Relaxed point defects in NaLiZn2Al2Mg2Te8 (P-4)

Each is one defect in a periodic cell, named by the atoms that it adds and removes. Nearby atoms may have rearranged, and its site needn't be the most stable one. Unless it was free, the lattice is the bulk crystal's, which may come from another functional.

Al in place of one Te atom (Al9Li4Mg8Na4Te31Zn8, charge +5), loosely relaxed in r2SCAN:
64
Lattice="-12.7677 0 0 0 -12.7677 0 -6.3839 -6.3839 12.3923" pbc="T T T"
Na -6.233 -6.392 0.027
Na -12.515 -12.709 0.052
Zn -9.475 -3.17 0.055
Zn -3.17 -3.16 0.094
Te -1.694 -8.073 1.467
Te -4.71 -10.943 1.599
Te -7.98 -8.178 1.578
Te -11.137 -4.562 1.582
Te -7.943 -1.758 1.649
Te -1.498 -1.755 1.593
Te -4.724 -4.538 1.689
Te -10.979 -10.79 1.795
Al -13.188 -9.938 2.563
Mg -9.1 -5.972 2.735
Mg -3.555 -13.134 2.796
Al -6.368 -9.579 3.119
Mg -3.258 -6.396 3.148
Mg -9.493 -12.82 3.201
Al -12.71 -3.181 3.157
Al -6.356 -3.153 3.219
Te -14.376 -11.166 4.573
Te -4.994 -7.948 4.639
Te -14.163 -4.848 4.61
Te -11.258 -14.395 4.69
Te -7.779 -11.164 4.657
Te -4.876 -14.428 4.781
Te -7.851 -4.67 4.753
Li -15.842 -3.236 6.126
Li -9.585 -15.922 6.217
Zn -12.797 -12.967 6.155
Zn -6.269 -12.685 6.178
Li -9.336 -9.631 6.211
Li -3.433 -9.449 6.151
Zn -6.441 -6.378 6.166
Al -13.175 -9.969 6.491
Zn -12.888 -5.992 6.486
Te -7.948 -14.207 7.591
Te -11.264 -11.159 7.588
Te -4.751 -4.897 7.563
Te -14.442 -14.22 7.679
Te -4.701 -11.244 7.694
Te -14.196 -7.97 7.666
Te -8.024 -7.817 7.677
Te -11.033 -4.875 7.774
Mg -6.357 -15.953 9.146
Mg -6.371 -9.538 9.141
Mg -12.779 -15.915 9.153
Al -15.95 -12.716 9.252
Al -9.49 -6.396 9.318
Al -9.215 -13.041 9.467
Al -16.31 -6.115 9.451
Mg -12.649 -9.551 9.608
Te -8.256 -11.009 10.648
Te -14.609 -17.432 10.698
Te -10.97 -14.429 10.7
Te -17.429 -14.33 10.687
Te -17.294 -8.086 10.709
Te -8.031 -17.536 10.76
Te -14.516 -11.178 10.837
Te -10.908 -7.898 10.918
Zn -9.566 -16.038 12.263
Zn -15.991 -15.781 12.283
Na -6.398 -12.617 12.273
Na -12.859 -19.023 12.366

Al in place of one Te atom (Al9Li4Mg8Na4Te31Zn8, charge -3), relaxed in r2SCAN:
64
Lattice="-12.7677 0 0 0 -12.7677 0 -6.3839 -6.3839 12.3923" pbc="T T T"
Na -0.079 -12.664 0.007
Zn -9.555 -9.59 0.056
Zn -3.233 -9.531 0.087
Na -0.049 -6.376 0.075
Zn -9.603 -3.243 0.055
Te -4.784 -11.08 1.625
Te -11.135 -10.984 1.615
Te -7.978 -8.154 1.633
Te -4.737 -4.611 1.617
Te -1.627 -1.832 1.558
Te -1.634 -8.232 1.691
Te -11.06 -4.699 1.728
Te -7.992 -1.812 1.658
Mg -3.227 -12.891 3.141
Mg -9.605 -12.746 3.108
Al -6.365 -9.59 3.109
Al -12.755 -3.234 3.11
Mg -3.134 -6.403 3.152
Al -6.381 -3.254 3.176
Al -12.599 -9.431 3.399
Mg -9.807 -6.805 3.52
Te -14.347 -11.237 4.58
Te -7.789 -11.2 4.638
Te -7.872 -4.827 4.629
Te -4.894 -14.492 4.738
Te -11.315 -14.384 4.653
Te -4.915 -8.015 4.679
Te -14.236 -4.715 4.68
Al -11.229 -8.365 5.156
Zn -12.549 -6.518 5.88
Zn -12.79 -12.669 6.095
Zn -6.351 -12.794 6.171
Li -15.898 -9.584 6.173
Zn -6.369 -6.328 6.168
Li -9.554 -3.217 6.153
Li -15.872 -15.962 6.269
Li -9.204 -9.585 6.251
Te -11.08 -11.15 7.489
Te -14.502 -7.676 7.634
Te -14.332 -14.166 7.72
Te -8.035 -14.204 7.663
Te -4.772 -11.281 7.692
Te -11.165 -4.84 7.694
Te -4.796 -4.848 7.719
Te -7.908 -7.773 7.782
Mg -12.758 -9.4 8.927
Mg -6.405 -15.87 9.231
Al -9.737 -12.76 9.156
Al -15.936 -12.717 9.233
Al -9.589 -6.285 9.19
Mg -12.739 -15.938 9.261
Mg -6.37 -9.567 9.296
Al -16.055 -6.403 9.266
Te -14.525 -10.983 10.624
Te -14.606 -17.488 10.718
Te -8.211 -17.422 10.741
Te -8.201 -11.18 10.69
Te -10.974 -8.005 10.659
Te -11.02 -14.37 10.824
Te -17.338 -14.34 10.772
Te -17.426 -8.009 10.875
Na -12.872 -12.671 12.348
Zn -9.582 -9.603 12.31
Na -12.826 -6.419 12.3

Al in place of one Te atom (Al9Li4Mg8Na4Te31Zn8, charge +2, atomic moments summing to 0.4 μB), relaxed in r2SCAN:
64
Lattice="-12.7677 0 0 0 -12.7677 0 -6.3839 -6.3839 12.3923" pbc="T T T"
Na -6.38 -6.378 0.005
Na -12.728 -0.017 -0.001
Zn -3.169 -9.62 0.131
Zn -9.596 -9.542 0.054
Zn -9.614 -3.218 0.062
Zn -3.427 -2.846 0.715
Te -1.542 -8.086 1.541
Te -11.301 -4.663 1.518
Te -4.781 -11.078 1.637
Te -7.955 -1.778 1.56
Te -11.126 -10.986 1.658
Te -8.001 -8.167 1.66
Te -4.789 -4.679 1.796
Te -1.537 -1.638 1.859
Mg -9.521 -12.773 3.122
Al -12.732 -9.524 3.12
Mg -9.635 -6.375 3.085
Al -6.391 -9.612 3.151
Mg -3.082 -6.459 3.239
Al -12.71 -3.257 3.243
Al -6.457 -3.17 3.218
Mg -3.241 -12.678 3.344
Te -11.199 -14.433 4.711
Te -7.848 -11.167 4.711
Te -14.197 -11.044 4.735
Te -4.887 -8.059 4.685
Te -11.285 -7.99 4.692
Te -7.938 -4.749 4.686
Te -4.943 -14.429 4.752
Te -14.207 -4.77 4.779
Zn -12.8 -12.836 6.042
Zn -6.311 -6.309 6.049
Li -9.571 -9.575 6.116
Zn -6.415 -12.795 6.208
Zn -12.739 -6.426 6.225
Li -9.587 -16.017 6.335
Li -15.929 -15.947 6.255
Li -15.931 -9.553 6.276
Te -7.985 -7.807 7.583
Te -14.326 -14.204 7.721
Te -4.73 -11.369 7.676
Te -11.059 -11.344 7.736
Te -4.749 -4.936 7.692
Te -7.969 -14.29 7.758
Te -14.348 -7.853 7.77
Te -11.156 -5.001 7.811
Mg -6.162 -9.407 8.994
Mg -12.851 -9.71 9.219
Al -9.438 -6.361 9.233
Mg -12.801 -16.002 9.27
Mg -6.313 -15.995 9.286
Al -9.609 -12.985 9.323
Al -15.956 -12.805 9.273
Al -15.942 -6.365 9.262
Al -8.893 -10.427 9.54
Te -10.557 -8.469 10.658
Te -14.579 -17.514 10.814
Te -8.148 -17.529 10.812
Te -17.411 -14.339 10.839
Te -14.592 -11.159 10.802
Te -17.339 -8.02 10.76
Te -11.015 -14.512 10.861
Na -6.815 -12.437 11.853
Na -12.598 -6.538 12.119

Al in place of one Te atom (Al9Li4Mg8Na4Te31Zn8, charge +4, atomic moments summing to 0.4 μB), loosely relaxed in r2SCAN:
64
Lattice="-12.7677 0 0 0 -12.7677 0 -6.3839 -6.3839 12.3923" pbc="T T T"
Na -6.454 -12.693 0.034
Zn -3.184 -3.163 0.039
Na -12.556 -12.619 0.086
Te -4.705 -10.923 1.571
Te -7.971 -8.18 1.568
Te -11.173 -4.58 1.556
Te -7.993 -1.804 1.639
Te -1.521 -1.757 1.559
Te -1.64 -8.153 1.664
Te -4.716 -4.556 1.673
Te -10.995 -10.814 1.873
Mg -9.094 -5.951 2.698
Mg -3.429 -13.007 2.874
Al -13.037 -9.829 3.01
Al -6.346 -9.571 3.115
Al -12.725 -3.163 3.134
Mg -9.5 -12.841 3.213
Mg -3.256 -6.396 3.176
Al -6.342 -3.154 3.182
Te -7.76 -11.176 4.635
Te -14.178 -4.808 4.612
Te -11.297 -14.389 4.7
Te -4.868 -14.407 4.736
Te -14.454 -11.301 4.694
Te -4.961 -7.989 4.681
Te -7.819 -4.685 4.732
Al -12.847 -9.596 5.975
Li -15.868 -3.216 6.133
Li -9.584 -15.929 6.167
Zn -12.819 -12.92 6.201
Zn -6.294 -12.72 6.174
Li -9.306 -9.659 6.205
Li -3.375 -9.544 6.2
Zn -6.414 -6.392 6.169
Zn -12.937 -5.943 6.52
Te -11.29 -11.136 7.547
Te -7.989 -14.198 7.583
Te -14.233 -7.952 7.615
Te -4.739 -4.907 7.577
Te -14.425 -14.252 7.727
Te -4.749 -11.282 7.726
Te -8.035 -7.813 7.677
Te -11.042 -4.847 7.773
Mg -6.383 -15.956 9.139
Mg -12.771 -15.924 9.241
Mg -6.395 -9.541 9.174
Al -9.376 -12.859 9.292
Al -15.972 -12.753 9.257
Al -9.531 -6.403 9.31
Al -16.163 -6.244 9.321
Mg -12.73 -9.566 9.471
Te -14.601 -17.504 10.723
Te -8.065 -17.532 10.745
Te -17.427 -14.388 10.707
Te -10.923 -14.387 10.695
Te -8.211 -11.055 10.694
Te -17.347 -8.033 10.723
Te -14.549 -11.176 10.808
Te -10.967 -7.949 10.856
Zn -9.502 -15.981 12.302
Zn -15.999 -15.856 12.316
Na -6.444 -12.758 12.337
Na -12.634 -12.764 12.384
Zn -15.928 -9.562 12.387

Al in place of one Te atom (Al9Li4Mg8Na4Te31Zn8, charge -2, atomic moments summing to 0.3 μB), relaxed in r2SCAN:
64
Lattice="-12.7677 0 0 0 -12.7677 0 -6.3839 -6.3839 12.3923" pbc="T T T"
Zn -9.59 -9.613 0.042
Na -12.762 -6.346 0.093
Zn -9.625 -3.261 0.089
Te -7.907 -8.202 1.548
Te -11.16 -11.037 1.583
Te -4.722 -11.033 1.596
Te -1.651 -8.216 1.625
Te -1.593 -1.856 1.596
Te -4.722 -4.6 1.654
Te -8.002 -1.815 1.662
Te -11.028 -4.706 1.789
Mg -3.176 -12.854 3.119
Mg -9.603 -12.759 3.12
Al -6.331 -9.601 3.104
Mg -3.116 -6.406 3.166
Al -12.746 -3.263 3.171
Al -6.351 -3.201 3.181
Al -12.671 -9.518 3.286
Mg -9.454 -6.691 3.418
Te -14.314 -11.222 4.628
Te -7.823 -11.147 4.641
Te -11.312 -14.386 4.685
Te -4.892 -14.404 4.719
Al -11.344 -7.997 4.742
Te -4.905 -8.015 4.685
Te -7.797 -4.751 4.71
Te -14.265 -4.722 4.73
Zn -12.796 -12.718 6.14
Li -9.434 -9.448 6.068
Zn -12.68 -6.533 6.075
Li -15.94 -15.954 6.246
Zn -6.375 -12.746 6.164
Li -15.911 -9.588 6.186
Zn -6.345 -6.361 6.207
Li -9.595 -3.215 6.193
Te -11.121 -11.204 7.572
Te -14.382 -14.194 7.713
Te -8.025 -14.202 7.655
Te -4.773 -11.284 7.697
Te -14.477 -7.779 7.716
Te -7.978 -7.808 7.726
Te -11.2 -4.873 7.71
Te -4.768 -4.9 7.753
Mg -12.789 -9.507 9.111
Mg -12.785 -15.951 9.236
Mg -6.398 -15.9 9.224
Al -15.966 -12.748 9.243
Al -9.631 -12.72 9.154
Mg -6.387 -9.561 9.249
Al -9.611 -6.32 9.193
Al -16.019 -6.427 9.305
Te -14.585 -17.515 10.749
Te -8.22 -17.444 10.71
Te -11.02 -14.33 10.708
Te -8.175 -11.165 10.721
Te -14.568 -11.069 10.706
Te -10.972 -8.021 10.71
Te -17.363 -14.371 10.776
Te -17.418 -8.053 10.853
Na -6.488 -19.109 12.343
Zn -9.612 -15.871 12.373
Na -12.777 -12.671 12.351
Zn -9.574 -9.599 12.354
Na -12.796 -6.412 12.364

Al in place of one Na atom (Al9Li4Mg8Na3Te32Zn8, charge +1, atomic moments summing to 0.5 μB), relaxed in r2SCAN:
64
Lattice="-12.7677 0 0 0 -12.7677 0 -6.3839 -6.3839 12.3923" pbc="T T T"
Na -12.762 -6.384 0.013
Zn -9.606 -3.155 0.028
Zn -3.152 -9.605 0.089
Al -12.717 -0.11 0.058
Te -11.253 -11.023 1.548
Te -8.059 -8.213 1.609
Te -11.144 -4.571 1.644
Te -4.72 -4.574 1.628
Te -8.014 -1.772 1.627
Te -1.648 -1.714 1.607
Te -4.766 -10.993 1.65
Te -1.628 -8.151 1.669
Mg -9.584 -12.78 3.142
Mg -9.579 -6.399 3.146
Al -6.376 -3.188 3.14
Mg -3.23 -12.724 3.216
Al -12.798 -9.56 3.189
Al -6.41 -9.577 3.151
Mg -3.189 -6.356 3.184
Al -12.735 -3.155 3.172
Te -11.291 -14.364 4.71
Te -4.918 -14.402 4.697
Te -7.875 -11.154 4.683
Te -14.231 -11.144 4.719
Te -11.289 -8.024 4.694
Te -4.929 -8.008 4.67
Te -7.848 -4.765 4.655
Te -14.208 -4.719 4.695
Zn -6.382 -6.377 6.149
Li -15.933 -15.932 6.209
Zn -12.761 -12.756 6.225
Zn -6.394 -12.78 6.19
Li -9.581 -9.599 6.213
Li -3.194 -9.553 6.187
Zn -12.711 -6.354 6.201
Li -9.541 -3.192 6.175
Te -8.001 -14.256 7.717
Te -14.375 -14.217 7.726
Te -11.141 -11.314 7.733
Te -4.758 -11.297 7.671
Te -7.988 -7.852 7.666
Te -14.375 -7.82 7.661
Te -11.068 -4.899 7.734
Te -4.772 -4.902 7.651
Mg -12.742 -15.958 9.237
Mg -6.347 -15.972 9.231
Al -15.964 -12.745 9.231
Mg -12.791 -9.568 9.206
Mg -6.407 -9.606 9.181
Al -15.952 -6.351 9.157
Al -9.535 -6.439 9.24
Al -9.568 -12.793 9.254
Te -14.561 -17.533 10.718
Te -17.372 -14.388 10.741
Te -8.155 -11.141 10.748
Te -10.986 -8.021 10.734
Te -17.424 -7.941 10.728
Te -10.911 -14.471 10.788
Te -14.602 -11.075 10.756
Te -8.03 -17.664 10.903
Zn -15.967 -15.976 12.319
Zn -9.589 -9.583 12.331
Na -12.768 -12.771 12.372
Na -12.766 -6.38 12.371

Al in place of one Zn atom (Al9Li4Mg8Na4Te32Zn7, charge +1), relaxed in r2SCAN:
64
Lattice="-12.7677 0 0 0 -12.7677 0 -6.3839 -6.3839 12.3923" pbc="T T T"
Na -6.383 -12.766 0
Zn -3.182 -9.588 0.009
Na -6.381 -6.382 0.015
Na 0.001 -6.383 0
Zn -9.586 -3.172 0.011
Te -11.126 -10.979 1.631
Te -8.02 -8.172 1.646
Te -1.638 -1.782 1.627
Te -4.744 -10.978 1.658
Te -1.63 -8.183 1.661
Te -11.137 -4.579 1.666
Te -4.746 -4.591 1.652
Te -8.022 -1.784 1.655
Al -12.721 -9.554 3.142
Al -12.816 -3.21 3.144
Mg -3.23 -12.81 3.15
Mg -9.537 -12.726 3.151
Al -6.381 -9.566 3.164
Mg -9.567 -6.383 3.175
Mg -3.197 -6.385 3.176
Al -6.387 -3.197 3.167
Te -11.318 -14.371 4.705
Te -4.926 -14.399 4.714
Te -14.22 -11.162 4.7
Te -7.845 -11.131 4.709
Te -11.297 -8.007 4.711
Te -4.917 -8.007 4.704
Te -14.241 -4.756 4.71
Te -7.853 -4.757 4.704
Al -12.77 -12.765 6.195
Zn -6.386 -12.765 6.191
Li -15.966 -9.563 6.213
Li -9.566 -9.566 6.185
Zn -12.768 -6.38 6.196
Zn -6.384 -6.382 6.195
Li -9.565 -3.207 6.216
Li -3.202 -3.2 6.191
Te -14.373 -14.215 7.694
Te -8.013 -14.234 7.683
Te -11.17 -11.314 7.691
Te -4.761 -11.295 7.681
Te -14.403 -7.837 7.681
Te -8.012 -7.847 7.689
Te -11.138 -4.924 7.682
Te -4.764 -4.914 7.691
Mg -12.729 -16 9.243
Mg -6.388 -15.966 9.218
Mg -6.389 -9.57 9.215
Mg -12.817 -9.538 9.243
Al -15.971 -6.379 9.23
Al -9.573 -6.388 9.229
Al -9.561 -12.813 9.252
Al -15.984 -12.72 9.253
Te -14.558 -17.511 10.738
Te -8.18 -17.514 10.743
Te -17.352 -14.402 10.731
Te -8.19 -11.135 10.731
Te -17.364 -8.025 10.741
Te -10.984 -8.026 10.736
Te -10.983 -14.412 10.763
Te -14.559 -11.127 10.767
Zn -15.945 -15.948 12.386
Zn -9.592 -9.581 12.386
Na -6.38 -6.38 12.375

Mg in place of one Na atom (Al16Li8Mg17Na7Te64Zn16, charge +1), relaxed in r2SCAN:
128
Lattice="0 12.7677 -12.3923 12.7677 0 -12.3923 -12.7677 0 -12.3923" pbc="T T T"
Al 0.044 9.591 -34.013
Mg 3.214 12.75 -34.002
Te 1.476 11.158 -32.469
Li -3.196 9.576 -30.963
Li 3.201 9.576 -30.966
Te 1.62 7.852 -29.483
Te -1.625 11.305 -29.482
Te 4.765 11.313 -29.481
Mg 0 9.581 -27.95
Te 1.779 4.759 -26.43
Te -1.794 8.024 -26.429
Te 4.598 8.011 -26.422
Te -4.588 11.128 -26.432
Te 1.792 11.131 -26.428
Te 8.162 11.136 -26.431
Na 0.002 6.408 -24.785
Zn -3.192 9.578 -24.78
Zn 3.192 9.576 -24.789
Zn -3.183 3.184 -24.738
Na 6.384 6.386 -24.745
Zn -9.586 9.587 -24.735
Te 1.562 1.714 -23.213
Te 11.204 11.055 -23.213
Te -1.631 4.608 -23.142
Te 4.701 4.553 -23.144
Te -4.757 8.17 -23.147
Te 1.638 8.181 -23.139
Te 8.065 8.218 -23.142
Te -8.005 10.989 -23.142
Te -1.633 10.979 -23.145
Te 4.748 10.977 -23.144
Mg -3.213 0.019 -21.608
Al -6.391 3.199 -21.616
Al -0.044 3.18 -21.623
Al 6.38 3.186 -21.631
Mg -9.561 6.371 -21.603
Mg -3.206 6.396 -21.605
Mg 3.184 6.385 -21.623
Mg 9.583 6.385 -21.623
Al -6.376 9.571 -21.616
Al -0.001 9.579 -21.626
Al 6.386 9.586 -21.63
Mg -3.188 12.766 -21.622
Te -1.475 1.612 -20.078
Te 4.918 1.627 -20.081
Te 1.465 4.723 -20.109
Te -4.919 4.756 -20.082
Te 7.84 4.765 -20.1
Te -7.848 8.012 -20.082
Te -1.459 8.006 -20.088
Te 4.926 8.005 -20.1
Te 11.302 8.046 -20.108
Te -4.914 11.147 -20.086
Te 1.468 11.144 -20.09
Te 7.85 11.143 -20.08
Zn 0.002 0.003 -18.566
Li -3.199 3.192 -18.574
Li 3.198 3.193 -18.571
Zn -6.384 6.384 -18.59
Zn -0.001 6.373 -18.6
Zn 6.383 6.386 -18.591
Li -3.191 9.569 -18.593
Li 3.194 9.571 -18.599
Te -4.766 1.458 -17.088
Te 1.624 1.467 -17.085
Te 8.043 1.465 -17.069
Te -8.012 4.922 -17.095
Te -1.621 4.918 -17.091
Te 4.763 4.93 -17.079
Te 11.139 4.921 -17.098
Te -4.756 7.847 -17.094
Te 1.626 7.849 -17.096
Te 8.002 7.842 -17.079
Te -1.609 11.297 -17.099
Te 4.722 11.306 -17.068
Mg -6.374 3.207 -15.572
Mg -0.003 3.19 -15.555
Mg 6.381 3.186 -15.555
Al -9.571 6.392 -15.558
Al -3.198 6.377 -15.557
Mg -6.397 9.562 -15.573
Mg -0.019 9.555 -15.568
Mg 6.382 9.584 -15.554
Al -3.179 12.726 -15.553
Al -3.191 0.002 -15.549
Al 3.19 0 -15.548
Al 3.183 6.387 -15.544
Al 9.582 6.384 -15.546
Te -8.165 1.633 -14.037
Te -1.793 1.637 -14.034
Te 4.587 1.641 -14.038
Te 11.053 1.567 -13.963
Te 1.793 4.745 -14.035
Te 8.215 4.702 -14.036
Te -4.6 4.757 -14.029
Te -1.78 8.009 -14.034
Te 4.55 8.068 -14.034
Te 1.713 11.203 -13.962
Na -6.361 0.001 -12.398
Na 0.002 0.003 -12.395
Na 6.364 0.004 -12.396
Zn -9.588 3.183 -12.44
Zn -3.192 3.194 -12.396
Zn 3.193 3.193 -12.387
Na 0.001 6.365 -12.389
Na 6.385 6.386 -12.431
Zn -3.182 9.587 -12.44
Te 1.635 1.793 -10.75
Te 4.759 4.601 -10.755
Te -4.747 1.793 -10.749
Te 8.007 1.782 -10.749
Te -1.638 4.59 -10.747
Te 1.633 8.164 -10.745
Mg 3.189 0.002 -9.23
Al 0.002 3.192 -9.234
Te -1.468 1.626 -7.7
Te 4.915 1.622 -7.694
Te 1.459 4.764 -7.694
Zn -6.372 0 -6.189
Zn -0.001 0.002 -6.225
Zn 6.371 0.002 -6.188
Li -3.193 3.197 -6.208
Li 3.192 3.198 -6.201
Zn 0 6.398 -6.207
Te 1.607 1.473 -4.706
Al 3.176 0.044 -3.159
Mg 0.016 3.215 -3.178
Mg -0.002 0.001 -0.001

Zn in place of one Na atom (Al16Li8Mg16Na7Te64Zn17, charge +1), relaxed in r2SCAN:
128
Lattice="0 12.7677 -12.3923 12.7677 0 -12.3923 -12.7677 0 -12.3923" pbc="T T T"
Al 0.05 9.615 -34.033
Mg 3.199 12.75 -34.021
Te 1.48 11.161 -32.47
Li -3.2 9.576 -30.961
Li 3.203 9.578 -30.965
Te 1.62 7.853 -29.483
Te -1.624 11.305 -29.48
Te 4.768 11.315 -29.478
Mg 0 9.581 -27.948
Te 1.775 4.762 -26.426
Te -1.795 8.023 -26.427
Te 4.603 8.005 -26.418
Te -4.588 11.126 -26.432
Te 1.793 11.131 -26.426
Te 8.163 11.135 -26.429
Na 0 6.41 -24.778
Zn -3.196 9.575 -24.778
Zn 3.194 9.574 -24.789
Zn -3.159 3.155 -24.728
Na 6.384 6.385 -24.72
Zn -9.612 9.615 -24.726
Te 1.505 1.652 -23.276
Te 11.262 11.118 -23.275
Te 4.677 4.529 -23.147
Te -1.633 4.606 -23.14
Te -4.764 8.164 -23.15
Te 1.639 8.181 -23.136
Te 8.09 8.242 -23.146
Te -8.004 10.992 -23.142
Te -1.635 10.977 -23.143
Te 4.748 10.977 -23.143
Mg -3.201 0.019 -21.625
Al -6.392 3.199 -21.615
Al -0.051 3.156 -21.644
Al 6.373 3.181 -21.633
Mg -9.559 6.373 -21.603
Mg -3.209 6.395 -21.605
Mg 3.182 6.378 -21.624
Mg 9.586 6.393 -21.624
Al -6.377 9.57 -21.616
Al -0.002 9.58 -21.624
Al 6.395 9.59 -21.632
Mg -3.19 12.766 -21.622
Te -1.479 1.609 -20.078
Te 4.912 1.619 -20.085
Te 1.462 4.702 -20.124
Te -4.919 4.756 -20.081
Te 7.836 4.767 -20.108
Te -7.848 8.013 -20.081
Te -1.458 8 -20.09
Te 4.931 8.004 -20.108
Te 11.304 8.069 -20.123
Te -4.914 11.146 -20.085
Te 1.467 11.145 -20.087
Te 7.854 11.151 -20.081
Zn 0.001 0.002 -18.566
Li -3.201 3.19 -18.572
Li 3.2 3.193 -18.571
Zn -6.384 6.385 -18.589
Zn 0.002 6.365 -18.605
Zn 6.383 6.386 -18.591
Zn 12.764 6.406 -18.605
Li -3.189 9.567 -18.594
Li 3.194 9.568 -18.599
Te -4.77 1.456 -17.085
Te 1.623 1.467 -17.085
Te 8.064 1.463 -17.053
Te -8.013 4.923 -17.094
Te -1.621 4.917 -17.09
Te 4.765 4.935 -17.072
Te 11.145 4.919 -17.093
Te -4.756 7.848 -17.094
Te 7.999 7.837 -17.07
Te 1.618 7.854 -17.093
Te -1.608 11.293 -17.096
Te 4.7 11.309 -17.051
Mg -6.374 3.211 -15.57
Mg -0.004 3.19 -15.554
Mg 6.387 3.184 -15.553
Al -9.572 6.391 -15.556
Al -3.198 6.379 -15.556
Mg -6.396 9.56 -15.57
Mg 6.375 9.587 -15.552
Al -3.192 0.002 -15.548
Al 3.189 0 -15.547
Al 3.178 6.394 -15.541
Al 9.584 6.377 -15.541
Mg -0.019 9.569 -15.549
Al -3.157 12.719 -15.531
Te -8.166 1.635 -14.037
Te -1.795 1.638 -14.033
Te 4.587 1.643 -14.038
Te 1.793 4.746 -14.034
Te 8.238 4.677 -14.03
Te -4.604 4.764 -14.026
Te -1.777 8.007 -14.033
Te 4.525 8.093 -14.029
Te 11.113 1.51 -13.898
Te 1.651 11.26 -13.897
Na 6.383 6.385 -12.456
Na -6.361 0.001 -12.399
Na 0.002 0.003 -12.392
Na 6.361 0.002 -12.398
Zn -9.616 3.158 -12.446
Zn -3.194 3.197 -12.396
Zn 3.194 3.196 -12.385
Na 0.002 6.363 -12.385
Zn -3.151 9.614 -12.446
Te 4.764 4.606 -10.757
Te -4.748 1.794 -10.75
Te 1.635 1.795 -10.748
Te 8.004 1.779 -10.748
Te -1.639 4.591 -10.744
Te 1.632 8.165 -10.744
Mg 3.189 0.002 -9.229
Al 0 3.193 -9.232
Te -1.469 1.626 -7.698
Te 4.912 1.623 -7.692
Te 1.456 4.769 -7.694
Zn -6.365 0.004 -6.184
Zn -0.002 0.002 -6.221
Zn 6.362 0 -6.181
Li -3.194 3.201 -6.208
Li 3.188 3.2 -6.199
Te 1.601 1.478 -4.701
Mg 0.013 3.204 -3.156
Al 3.152 0.052 -3.136
Zn -0.002 0.002 -0.002

Li in place of one Mg atom (Al16Li9Mg15Na8Te64Zn16, charge -1), relaxed in r2SCAN:
128
Lattice="0 12.7677 -12.3923 12.7677 0 -12.3923 -12.7677 0 -12.3923" pbc="T T T"
Al 0.001 9.575 -34.014
Mg 3.185 12.766 -33.984
Te 1.451 11.135 -32.476
Li -3.188 9.578 -30.973
Zn 6.375 12.764 -30.983
Te 1.619 7.852 -29.484
Te -1.638 11.308 -29.482
Te 4.769 11.29 -29.482
Mg -0.004 9.6 -27.956
Te 1.793 4.748 -26.433
Te -1.79 8.022 -26.428
Te 4.588 8.024 -26.433
Te -4.612 11.118 -26.43
Te 1.8 11.138 -26.436
Te 8.176 11.13 -26.433
Zn -3.194 3.194 -24.78
Na -6.375 6.389 -24.782
Na 0.005 6.388 -24.779
Zn -3.192 9.588 -24.782
Zn 3.184 9.589 -24.793
Na 12.767 12.766 -24.78
Te -1.615 10.985 -23.151
Te 1.635 1.791 -23.135
Te -1.631 4.591 -23.137
Te 4.75 4.599 -23.141
Te -4.735 8.173 -23.128
Te 1.643 8.179 -23.137
Te 8.017 8.177 -23.138
Te -8.028 10.976 -23.131
Te 4.753 10.978 -23.143
Te 11.126 10.975 -23.139
Mg -3.182 0.005 -21.602
Al -6.38 3.2 -21.622
Al 0.001 3.19 -21.597
Al 6.381 3.185 -21.622
Mg -9.576 6.381 -21.633
Mg -3.183 6.38 -21.591
Mg 3.182 6.377 -21.603
Mg 9.579 6.372 -21.629
Al -6.382 9.575 -21.62
Al 0 9.578 -21.622
Al 6.384 9.578 -21.62
Te -1.458 1.615 -20.075
Te 4.916 1.634 -20.077
Te -4.915 4.747 -20.074
Te 1.461 4.765 -20.074
Te 7.847 4.76 -20.091
Te -7.852 8.003 -20.091
Te -1.45 8.015 -20.086
Te 4.919 8.01 -20.087
Te 11.295 8.004 -20.092
Te -4.915 11.148 -20.089
Te 1.472 11.15 -20.09
Te 7.848 11.143 -20.084
Zn -6.381 0.008 -18.588
Li -3.164 3.202 -18.552
Li 3.17 3.172 -18.551
Zn -6.375 6.387 -18.591
Zn 6.378 6.378 -18.588
Li -9.574 9.578 -18.59
Li -3.19 9.57 -18.591
Li 3.19 9.572 -18.583
Zn 0.037 0.02 -18.542
Zn -0.034 6.361 -18.545
Te -4.765 1.451 -17.091
Te 1.611 1.485 -17.063
Te 8.008 1.465 -17.099
Te -8.01 4.92 -17.098
Te -1.613 4.902 -17.065
Te 4.761 4.933 -17.093
Te 11.14 4.922 -17.094
Te 1.637 7.843 -17.092
Te 8.005 7.846 -17.094
Te -4.772 7.863 -17.09
Te -1.623 11.301 -17.093
Te 4.759 11.306 -17.096
Al 3.174 0.025 -15.597
Mg -6.364 3.198 -15.565
Li -0.005 3.192 -15.551
Mg 6.361 3.186 -15.567
Al -9.573 6.388 -15.561
Al -3.176 6.361 -15.598
Al 9.572 6.389 -15.552
Mg -6.386 9.576 -15.573
Mg 0.002 9.552 -15.567
Mg 6.381 9.576 -15.56
Al -3.197 12.765 -15.56
Al 3.193 12.764 -15.553
Al -3.182 0.018 -15.511
Al 3.178 6.366 -15.512
Te -1.794 1.654 -14.071
Te 1.786 4.733 -14.07
Te -8.175 1.641 -14.044
Te 4.593 1.627 -14.043
Te 10.974 1.635 -14.039
Te 8.173 4.743 -14.045
Te -4.598 4.762 -14.042
Te -1.804 8.019 -14.045
Te 4.609 8.034 -14.037
Te 1.789 11.129 -14.04
Na -6.39 -0.001 -12.389
Na -0.014 0.041 -12.431
Na 6.38 0.005 -12.405
Zn -3.186 3.147 -12.439
Zn -9.574 3.191 -12.389
Zn 3.182 3.243 -12.44
Na -6.382 6.389 -12.401
Na 0.01 6.354 -12.429
Zn -3.187 9.567 -12.401
Zn 3.191 9.565 -12.391
Te 1.651 1.801 -10.762
Te -1.652 4.587 -10.762
Te 1.619 8.168 -10.756
Te -4.759 1.794 -10.745
Te 8.019 1.784 -10.747
Te 4.76 4.592 -10.746
Al 0 3.194 -9.264
Mg -3.192 0.001 -9.241
Mg 3.188 0.012 -9.24
Te -1.46 1.627 -7.707
Te 4.919 1.624 -7.702
Te 1.459 4.758 -7.704
Zn -0.002 0 -6.206
Li -3.19 3.19 -6.203
Li 3.193 3.192 -6.204
Zn 0 6.386 -6.205
Te 1.626 1.463 -4.704
Mg -0.001 3.191 -3.174
